Relaxed crystal structures

Tl4Au3Te4 (C2/m), relaxed in r2SCAN+rVV10:
{"group": "C2/m", "cell": {"a": 32.258, "b": 4.287, "c": 4.783, "beta": 90.74}, "sites": [["Tl", "4i", 0.0921, 0, 0.7036], ["Tl", "4i", 0.288, 0, 0.3099], ["Au", "2a", 0, 0, 0], ["Au", "4i", 0.3748, 0, 0.8245], ["Te", "4i", 0.1782, 0, 0.1706], ["Te", "4i", 0.456, 0, 0.7698]]}

ScZrTe4 (P2/m), relaxed in r2SCAN+rVV10:
{"group": "P2/m", "cell": {"a": 6.651, "b": 3.987, "c": 6.912, "beta": 90.09}, "sites": [["Zr", "1a", 0, 0, 0], ["Sc", "1f", 0, 0.5, 0.5], ["Te", "2m", 0.2627, 0, 0.3325], ["Te", "2n", 0.2652, 0.5, 0.8342]]}

ScZrTe4 (P2/m), relaxed in r2SCAN:
{"group": "P2/m", "cell": {"a": 6.803, "b": 4.011, "c": 6.974, "beta": 89.96}, "sites": [["Zr", "1a", 0, 0, 0], ["Sc", "1f", 0, 0.5, 0.5], ["Te", "2m", 0.256, 0, 0.3313], ["Te", "2n", 0.2583, 0.5, 0.8338]]}

MgScSi2Te6 (R3), relaxed in r2SCAN+rVV10:
{"group": "R3", "cell": {"a": 7.089, "c": 20.36}, "sites": [["Sc", "3a", 0, 0, 0.3336], ["Mg", "3a", 0, 0, 0.6664], ["Si", "3a", 0, 0, 0.0557], ["Si", "3a", 0, 0, 0.9427], ["Te", "9b", 0.3394, -0.0041, 0.0892], ["Te", "9b", 0.6547, -0.0063, 0.9101]]}

YMgSi2Te6 (R3), relaxed in r2SCAN+rVV10:
{"group": "R3", "cell": {"a": 7.188, "c": 20.723}, "sites": [["Y", "3a", 0, 0, 0.3336], ["Mg", "3a", 0, 0, 0.667], ["Si", "3a", 0, 0, 0.0552], ["Si", "3a", 0, 0, 0.9433], ["Te", "9b", 0.34, 0.0106, 0.0903], ["Te", "9b", 0.6686, 0.0094, 0.9091]]}

NaSc2Te4 (R-3m), relaxed in r2SCAN+rVV10:
{"group": "R-3m", "cell": {"a": 4.102, "c": 42.241}, "sites": [["Na", "3a", 0, 0, 0], ["Sc", "6c", 0, 0, 0.4237], ["Te", "6c", 0, 0, 0.1297], ["Te", "6c", 0, 0, 0.2838]]}

NaY2Te4 (R-3m), relaxed in r2SCAN+rVV10:
{"group": "R-3m", "cell": {"a": 4.34, "c": 42.141}, "sites": [["Na", "3a", 0, 0, 0], ["Y", "6c", 0, 0, 0.423], ["Te", "6c", 0, 0, 0.1307], ["Te", "6c", 0, 0, 0.2865]]}

K3Y4Te8 (R-3m), relaxed in r2SCAN+rVV10:
{"group": "R-3m", "cell": {"a": 4.441, "c": 92.542}, "sites": [["K", "3a", 0, 0, 0], ["K", "6c", 0, 0, 0.7546], ["Y", "6c", 0, 0, 0.3773], ["Y", "6c", 0, 0, 0.1322], ["Te", "6c", 0, 0, 0.692], ["Te", "6c", 0, 0, 0.0626], ["Te", "6c", 0, 0, 0.4466], ["Te", "6c", 0, 0, 0.8168]]}

K3Y4Te8 (C2/m), relaxed in r2SCAN+rVV10:
{"group": "C2/m", "cell": {"a": 7.712, "b": 4.485, "c": 30.739, "beta": 96.46}, "sites": [["K", "2a", 0, 0, 0], ["K", "4i", 0.4552, 0, 0.265], ["Y", "4i", 0.7274, 0, 0.1325], ["Y", "4i", 0.1842, 0, 0.3972], ["Te", "4i", 0.3683, 0, 0.0764], ["Te", "4i", 0.0866, 0, 0.1886], ["Te", "4i", 0.8242, 0, 0.3412], ["Te", "4i", 0.5454, 0, 0.4514]]}

K3Sc4Te8 (R-3m), relaxed in r2SCAN+rVV10:
{"group": "R-3m", "cell": {"a": 4.231, "c": 92.375}, "sites": [["K", "3a", 0, 0, 0], ["K", "6c", 0, 0, 0.7549], ["Sc", "6c", 0, 0, 0.3774], ["Sc", "6c", 0, 0, 0.1324], ["Te", "6c", 0, 0, 0.693], ["Te", "6c", 0, 0, 0.0617], ["Te", "6c", 0, 0, 0.4478], ["Te", "6c", 0, 0, 0.8162]]}

K3Sc4Te8 (C2/m), relaxed in r2SCAN+rVV10:
{"group": "C2/m", "cell": {"a": 7.386, "b": 4.293, "c": 30.453, "beta": 95.57}, "sites": [["K", "2a", 0, 0, 0], ["K", "4i", 0.4434, 0, 0.266], ["Sc", "4i", 0.7216, 0, 0.133], ["Sc", "4i", 0.1679, 0, 0.3977], ["Te", "4i", 0.3665, 0, 0.0796], ["Te", "4i", 0.0768, 0, 0.1864], ["Te", "4i", 0.8104, 0, 0.3454], ["Te", "4i", 0.5222, 0, 0.4489]]}

K3Sc4Te8 (R-3m), relaxed in r2SCAN+rVV10:
{"group": "R-3m", "cell": {"a": 8.312, "c": 25.009}, "sites": [["K", "9e", 0.5, 0, 0], ["Sc", "3b", 0, 0, 0.5], ["Sc", "9d", 0.5, 0, 0.5], ["Te", "6c", 0, 0, 0.2338], ["Te", "18h", 0.5016, 0.4984, 0.2338]]}

K3Sc4Te8 (P63/mmc), relaxed in r2SCAN+rVV10:
{"group": "P6_3/mmc", "cell": {"a": 8.306, "c": 16.739}, "sites": [["K", "6h", 0.8331, 0.6662, 0.25], ["Sc", "2a", 0, 0, 0], ["Sc", "6g", 0.5, 0, 0], ["Te", "4f", "1/3", "2/3", 0.8998], ["Te", "12k", 0.1681, 0.3362, 0.1004]]}
